Relaxed crystal structures

Ba2Rh3 (P-3m1), relaxed in PBEsol:
{"group": "P-3m1", "cell": {"a": 4.435, "c": 9.062}, "sites": [["Ba", "2d", "1/3", "2/3", 0.2402], ["Rh", "1b", 0, 0, 0.5], ["Rh", "2d", "1/3", "2/3", 0.5508]]}
